Relaxed structures: Fm-3m ZrO2(111) on F-43m BP(110)

5 cells of ZrO2(111) on 4 of BP(110), with [1-21] along [1-10]; the film is strained by +2.9% and +0.8% in the plane and −1.7% along its normal. The learned potential PET-MAD placed the film on the substrate, for up to three pairs of terminations. DFT then relaxed up to 6 Å on each side of the interface, with the rest of the substrate held and the rest of the film rigid, and the same atoms of each slab alone.

The interface (56 B, 70 O, 56 P and 35 Zr atoms), relaxed in r2SCAN+rVV10:
217
Lattice="-6.4021 0 0 -3.201 -9.0539 0 0 0 56" pbc="T T F"
P -6.402 -7.967 7.25
P -3.201 -7.967 7.25
P -6.402 -3.44 7.25
P -3.201 -3.44 7.25
B -8.002 -7.024 7.721
B -4.801 -7.024 7.721
B -4.801 -2.498 7.721
B -1.599 -2.498 7.721
B -6.402 -9.05 8.969
B -3.201 -9.05 8.969
P -8.002 -5.627 8.992
P -4.801 -5.627 8.992
B -6.402 -4.523 8.969
B -3.201 -4.523 8.969
P -4.801 -1.1 8.992
P -1.6 -1.1 8.992
P -6.401 -7.926 10.589
P -3.2 -7.926 10.589
B -8.002 -6.792 10.602
B -4.801 -6.792 10.602
P -6.401 -3.399 10.589
P -3.2 -3.399 10.589
B -4.801 -2.265 10.602
B -1.599 -2.265 10.602
P -8.003 -5.659 12.195
P -4.802 -5.659 12.195
B -6.402 -4.527 12.195
B -3.201 -4.527 12.195
P -4.802 -1.132 12.195
P -1.601 -1.132 12.195
B -3.201 0 12.195
B 0 0 12.195
P -6.402 -7.922 13.796
P -3.201 -7.922 13.796
B -8.003 -6.79 13.796
B -4.802 -6.79 13.796
P -6.402 -3.395 13.796
P -3.201 -3.395 13.796
B -4.802 -2.264 13.796
B -1.601 -2.264 13.796
P -8.003 -5.659 15.396
P -4.802 -5.659 15.396
B -6.402 -4.527 15.396
B -3.201 -4.527 15.396
P -4.802 -1.132 15.396
P -1.601 -1.132 15.396
B -3.201 0 15.396
B 0 0 15.396
P -6.402 -7.922 16.997
P -3.201 -7.922 16.997
B -8.003 -6.79 16.997
B -4.802 -6.79 16.997
P -6.402 -3.395 16.997
P -3.201 -3.395 16.997
B -4.802 -2.264 16.997
B -1.601 -2.264 16.997
P -8.003 -5.659 18.598
P -4.802 -5.659 18.598
B -6.402 -4.527 18.598
B -3.201 -4.527 18.598
P -4.802 -1.132 18.598
P -1.601 -1.132 18.598
B -3.201 0 18.598
B 0 0 18.598
P -6.402 -7.922 20.198
P -3.201 -7.922 20.198
B -8.003 -6.79 20.198
B -4.802 -6.79 20.198
P -6.402 -3.395 20.198
P -3.201 -3.395 20.198
B -4.802 -2.264 20.198
B -1.601 -2.264 20.198
P -8.003 -5.659 21.799
P -4.802 -5.659 21.799
B -6.402 -4.527 21.799
B -3.201 -4.527 21.799
P -4.802 -1.132 21.799
P -1.601 -1.132 21.799
B -3.201 0 21.799
B 0 0 21.799
P -6.402 -7.924 23.414
P -3.202 -7.923 23.394
B -8.001 -6.79 23.398
B -4.803 -6.791 23.398
P -6.401 -3.394 23.401
P -3.203 -3.394 23.399
B -4.8 -2.261 23.404
B -1.603 -2.264 23.404
P -7.995 -5.655 25.001
P -4.809 -5.663 25.006
B -6.399 -4.517 25.005
B -3.203 -4.539 24.994
P -4.8 -1.129 25.01
P -1.603 -1.135 25.011
B -6.404 -0.012 24.977
B -3.2 -0.005 25.024
P -3.2 -7.943 26.557
B -8.011 -6.838 26.555
B -4.801 -6.826 26.583
P -6.397 -3.372 26.598
P -3.202 -3.345 26.601
B -1.587 -2.256 26.624
B -4.81 -2.235 26.624
P -6.407 -7.945 26.66
B -3.197 -4.75 27.861
B -3.2 -9.005 28.196
P -7.988 -5.709 28.188
P -4.822 -5.67 28.207
B -6.421 -4.516 28.164
P -1.555 -1.142 28.236
P -4.823 -1.194 28.302
B -3.18 -0.008 28.317
O -3.256 -8.093 29.304
O -6.528 -3.861 29.469
O -6.285 -8.326 29.662
O -3.072 -3.055 30.393
Zr -8.227 -7.951 30.692
Zr -4.912 -6.721 30.71
Zr -1.706 -4.539 30.738
Zr -5.163 -2.838 30.75
Zr -2.275 -1.128 30.835
O -2.973 -6.206 30.977
O -4.317 -0.878 31.337
O -6.942 -6.407 31.36
O -4.9 -4.687 31.444
O -4.282 -8.523 31.547
O -7.161 -2.564 31.481
O -2.008 -4.542 32.786
O -8.386 -8.151 32.861
O -5.044 -2.754 32.947
O -2.236 -1.142 32.945
O -5.105 -6.507 33.061
Zr -7.271 -6.447 33.645
Zr -4.203 -4.623 33.551
Zr -4.203 -0.98 33.647
Zr -4.067 -8.174 33.65
Zr -1.04 -2.789 33.656
O -6.3 -8.238 34.346
O -2.981 -6.409 34.341
O -6.3 -4.602 34.282
O -6.325 -0.989 34.294
O -3.036 -2.898 34.41
O -4.165 -8.242 35.793
O -7.367 -6.431 35.793
O -4.165 -4.621 35.793
O -7.367 -2.81 35.793
O -4.165 -0.999 35.793
Zr -6.296 -8.242 36.501
Zr -3.095 -6.431 36.501
Zr -6.296 -4.62 36.501
Zr -3.095 -2.81 36.501
Zr -6.296 -0.999 36.501
O -8.428 -8.242 37.209
O -5.227 -6.432 37.209
O -2.026 -4.621 37.209
O -5.227 -2.81 37.209
O -2.026 -0.999 37.209
O -6.299 -8.242 38.676
O -3.098 -6.431 38.676
O -6.299 -4.621 38.676
O -3.098 -2.81 38.676
O -6.299 -0.999 38.676
Zr -8.43 -8.242 39.384
Zr -5.229 -6.431 39.384
Zr -2.028 -4.62 39.384
Zr -5.229 -2.81 39.384
Zr -2.028 -0.999 39.384
O -4.16 -8.242 40.093
O -7.361 -6.432 40.093
O -4.16 -4.621 40.093
O -7.361 -2.81 40.093
O -4.16 -0.999 40.093
O -8.434 -8.242 41.56
O -5.232 -6.431 41.56
O -2.031 -4.621 41.56
O -5.232 -2.81 41.56
O -2.031 -0.999 41.56
Zr -4.162 -8.242 42.268
Zr -7.363 -6.431 42.268
Zr -4.162 -4.62 42.268
Zr -7.363 -2.81 42.268
Zr -4.162 -0.999 42.268
O -6.294 -8.242 42.976
O -3.093 -6.432 42.976
O -6.294 -4.621 42.976
O -3.093 -2.81 42.976
O -6.294 -0.999 42.976
O -4.184 -8.243 44.446
O -7.385 -6.433 44.446
O -4.184 -4.622 44.446
O -7.385 -2.811 44.446
O -4.184 -1 44.446
Zr -6.322 -8.244 45.148
Zr -3.121 -6.433 45.148
Zr -6.322 -4.623 45.148
Zr -3.121 -2.812 45.148
Zr -6.322 -1.001 45.148
O -8.452 -8.243 45.868
O -5.251 -6.433 45.868
O -2.05 -4.622 45.868
O -5.251 -2.811 45.868
O -2.05 -1 45.868
O -6.364 -8.242 47.273
O -3.163 -6.432 47.273
O -6.364 -4.621 47.273
O -3.163 -2.81 47.273
O -6.364 -0.999 47.273
Zr -8.391 -8.249 47.985
Zr -5.19 -6.438 47.985
Zr -1.988 -4.628 47.985
Zr -5.19 -2.817 47.985
Zr -1.988 -1.006 47.985
O -4.272 -8.242 48.752
O -7.473 -6.431 48.752
O -4.272 -4.621 48.752
O -1.071 -2.81 48.752
O -4.272 -0.999 48.752

The strained slab of Fm-3m ZrO2(111) alone (70 O and 35 Zr atoms), relaxed in r2SCAN+rVV10:
105
Lattice="-6.4021 0 0 -3.201 -9.0539 0 0 0 32" pbc="T T F"
O -6.341 -8.278 6.643
O -2.87 -6.422 6.697
O -6.327 -4.537 6.66
O -3 -2.836 6.686
O -6.073 -0.961 6.652
Zr -8.372 -8.245 7.355
Zr -1.986 -4.595 7.375
Zr -5.265 -2.792 7.433
Zr -5.24 -6.425 7.521
Zr -2.105 -0.989 7.482
O -4.206 -8.226 8.08
O -4.191 -4.658 8.102
O -7.193 -6.409 8.203
O -7.298 -2.699 8.154
O -4.057 -1.041 8.197
O -8.464 -8.237 9.485
O -2.042 -4.581 9.487
O -5.136 -6.436 9.624
O -5.209 -2.825 9.557
O -1.99 -0.958 9.605
Zr -4.11 -8.237 10.241
Zr -4.122 -4.6 10.244
Zr -7.359 -6.422 10.292
Zr -7.337 -2.8 10.269
Zr -4.147 -0.982 10.295
O -6.333 -8.222 10.966
O -3.018 -6.411 10.986
O -6.311 -4.616 10.96
O -3.071 -2.796 10.975
O -6.247 -0.994 10.981
O -4.165 -8.229 12.448
O -7.366 -6.418 12.448
O -4.165 -4.607 12.448
O -7.366 -2.796 12.448
O -4.165 -0.986 12.448
Zr -6.296 -8.228 13.156
Zr -3.095 -6.418 13.156
Zr -6.295 -4.607 13.156
Zr -3.095 -2.796 13.156
Zr -6.295 -0.985 13.156
O -8.427 -8.229 13.864
O -5.226 -6.418 13.864
O -2.025 -4.607 13.864
O -5.226 -2.796 13.864
O -2.025 -0.986 13.864
O -6.299 -8.229 15.332
O -3.098 -6.418 15.332
O -6.299 -4.607 15.332
O -3.098 -2.796 15.332
O -6.299 -0.986 15.332
Zr -8.43 -8.228 16.04
Zr -5.229 -6.418 16.04
Zr -2.027 -4.607 16.04
Zr -5.229 -2.796 16.04
Zr -2.027 -0.985 16.04
O -4.159 -8.229 16.748
O -7.36 -6.418 16.748
O -4.159 -4.607 16.748
O -7.36 -2.796 16.748
O -4.159 -0.986 16.748
O -8.433 -8.229 18.215
O -5.232 -6.418 18.215
O -2.031 -4.607 18.215
O -5.232 -2.796 18.215
O -2.031 -0.986 18.215
Zr -4.162 -8.228 18.923
Zr -7.363 -6.418 18.923
Zr -4.162 -4.607 18.923
Zr -7.362 -2.796 18.923
Zr -4.162 -0.985 18.923
O -6.293 -8.229 19.631
O -3.092 -6.418 19.631
O -6.293 -4.607 19.631
O -3.092 -2.796 19.631
O -6.293 -0.986 19.631
O -4.183 -8.23 21.101
O -7.384 -6.419 21.101
O -4.183 -4.608 21.101
O -7.384 -2.797 21.101
O -4.183 -0.987 21.101
Zr -6.321 -8.23 21.804
Zr -3.12 -6.42 21.804
Zr -6.321 -4.609 21.804
Zr -3.12 -2.798 21.804
Zr -6.321 -0.987 21.804
O -8.451 -8.23 22.524
O -5.25 -6.419 22.524
O -2.049 -4.608 22.524
O -5.25 -2.798 22.524
O -2.049 -0.987 22.524
O -6.363 -8.229 23.928
O -3.162 -6.418 23.928
O -6.363 -4.607 23.928
O -3.162 -2.797 23.928
O -6.363 -0.986 23.928
Zr -8.39 -8.236 24.641
Zr -5.189 -6.425 24.641
Zr -1.988 -4.614 24.641
Zr -5.189 -2.803 24.641
Zr -1.988 -0.992 24.641
O -4.271 -8.229 25.408
O -7.472 -6.418 25.408
O -4.271 -4.607 25.408
O -1.07 -2.796 25.408
O -4.271 -0.986 25.408
